Relaxed crystal structures

K3Ir2H9 (P63/mmc), relaxed in r2SCAN:
{"group": "P6_3/mmc", "cell": {"a": 5.681, "c": 14.492}, "sites": [["K", "2b", 0, 0, 0.25], ["K", "4f", "1/3", "2/3", 0.084], ["Ir", "4f", "1/3", "2/3", 0.6632], ["H", "6h", 0.5281, 0.0562, 0.25], ["H", "12k", 0.2094, 0.4188, 0.5908]]}

K2Mg3H8 (C2/m), relaxed in r2SCAN:
{"group": "C2/m", "cell": {"a": 12.37, "b": 6.227, "c": 5.202, "beta": 110.1}, "sites": [["K", "4i", 0.2804, 0, 0.8356], ["Mg", "2a", 0, 0, 0], ["Mg", "4h", 0, 0.2593, 0.5], ["H", "4i", 0.0876, 0, 0.4069], ["H", "4i", 0.3996, 0, 0.5153], ["H", "8j", 0.0871, 0.2112, 0.8808]]}

K2Mg3H8 (Cmmm), relaxed in r2SCAN:
{"group": "Cmmm", "cell": {"a": 20.355, "b": 4.036, "c": 3.882}, "sites": [["Mg", "2a", 0, 0, 0], ["Mg", "4g", 0.1955, 0, 0], ["K", "4h", 0.4005, 0, 0.5], ["H", "2b", 0.5, 0, 0], ["H", "2d", 0, 0, 0.5], ["H", "4g", 0.0981, 0, 0], ["H", "4g", 0.2942, 0, 0], ["H", "4h", 0.1889, 0, 0.5]]}

K2Mg3H8 (Cmmm), relaxed in r2SCANh:
{"group": "Cmmm", "cell": {"a": 20.347, "b": 4.031, "c": 3.878}, "sites": [["Mg", "2a", 0, 0, 0], ["Mg", "4g", 0.1955, 0, 0], ["K", "4h", 0.4006, 0, 0.5], ["H", "2b", 0.5, 0, 0], ["H", "2d", 0, 0, 0.5], ["H", "4g", 0.0981, 0, 0], ["H", "4g", 0.2941, 0, 0], ["H", "4h", 0.1888, 0, 0.5]]}

K2BH4 (P21/m), relaxed in r2SCAN:
{"group": "P2_1/m", "cell": {"a": 7.837, "b": 4.662, "c": 8.522, "beta": 107.51}, "sites": [["K", "2e", 0.0053, 0.25, 0.2518], ["K", "2e", 0.4902, 0.25, 0.7412], ["B", "2e", 0.755, 0.25, 0.5045], ["H", "2e", 0.706, 0.25, 0.3537], ["H", "2e", 0.9188, 0.25, 0.5551], ["H", "4f", 0.3031, 0.5355, 0.4463]]}

K6MgH8 (Fm-3m), relaxed in r2SCAN:
{"group": "Fm-3m", "cell": {"a": 10.808}, "sites": [["K", "24d", 0, 0.25, 0.25], ["Mg", "4a", 0, 0, 0], ["H", "8c", 0.25, 0.25, 0.25], ["H", "24e", 0.1931, 0, 0]]}

KGeH2 (P1), relaxed in r2SCAN:
{"group": "P1", "cell": {"a": 4.814, "b": 5.217, "c": 6.727, "alpha": 99.18, "beta": 108.88, "gamma": 90.72}, "sites": [["K", "1a", 0, 0, 0], ["K", "1a", 0.246, 0.456, 0.5258], ["Ge", "1a", 0.5541, 0.5775, 0.0884], ["Ge", "1a", 0.7266, 0.9152, 0.434], ["H", "1a", 0.3992, 0.9508, 0.4392], ["H", "1a", 0.5045, 0.3253, 0.1815], ["H", "1a", 0.7791, 0.7125, 0.599], ["H", "1a", 0.8828, 0.5083, 0.1014]]}
